Crystal record: CsIrTe2 (P63/mmc)

CsIrTe2 was built from CsIrS2 (P63/mmc; itself a constructed crystal) by replacing S by Te.

Structure relaxed by r2SCAN in our DFT code. Relaxed separately: the hybrid HSE06 (our DFT code), PBEsol (our DFT code) and the machine-learned potential PET-MAD-S 1.6.

Computing times, on virtual CPUs of a shared AMD EPYC server
Method | k-points | One run
r2SCAN (our DFT code) | 7×7×2 | 42 s on 1 CPU
PBEsol (our DFT code) | 7×7×2 | 26 s on 1 CPU
rSCAN (GPAW) | 7×7×2 | not given
HSE06 (our DFT code) | 4×4×1 | 46 s on 1 CPU
B3LYP (VASP) | 4×4×1 | not given
PET-MAD-S 1.6 | n/a | under 1 s on 1 CPU
One run is the wall time to compute the 8-atom cell from scratch, at fixed geometry with those k-points, plus any analysis of its bands, orbitals and charges, which differs between methods. Semilocal runs correct the energies, forces and stresses of HSE06 (our DFT code) and B3LYP (VASP) for a coarse k-mesh, and a single run's time leaves them out.

Spin-orbit coupling is left out of the properties listed below, though the crystal holds Ir and Te. The HSE06 k-mesh is coarse, which can put its gap about 0.05 eV off.

Property | r2SCAN | HSE06 | PBEsol | PET-MAD-S 1.6
Band gap (eV) | 1.15 | 1.55 | 0.81 | n/a
Formation energy (eV/atom) | −0.619 | −0.668 | −0.507 | −0.593
Volume per atom (Å³) | 30.94 | 30.60 | 29.79 | 31.10
Mean static permittivity | 12.8 | n/a | n/a | n/a
Bulk modulus (GPa) | n/a | 49 | 49 | 43
Harmonic-mean electron mass (m_e) | 0.265 | 0.249 | 0.228 | n/a
Harmonic-mean hole mass (m_e) | 1.08 | 0.97 | 1.08 | n/a
Long-wavelength refractive index | 3.28 | n/a | n/a | n/a
Shear modulus (GPa) | n/a | 27 | 27 | 22
Debye temperature from elasticity (K) | n/a | 197 | 194 | 179
Highest TO phonon at Γ (cm⁻¹) | 173 | 184 | 177 | 168

In r2SCAN the gap is indirect; the valence edge is mainly Te p and Ir d.

At 0 K, r2SCAN finds no imaginary vibration at the zone centre.

The crystal is hexagonal (P63/mmc). Its primitive cell in POSCAR format:
CsIrTe2
1.0
4.1572 0 0
-2.0786 3.6002 0
0 0 16.537
Te Cs Ir
4 2 2
Direct
0.3333 0.6667 0.5763
0.6667 0.3333 0.4237
0.6667 0.3333 0.0763
0.3333 0.6667 0.9237
0.3333 0.6667 0.25
0.6667 0.3333 0.75
0 0 0
0 0 0.5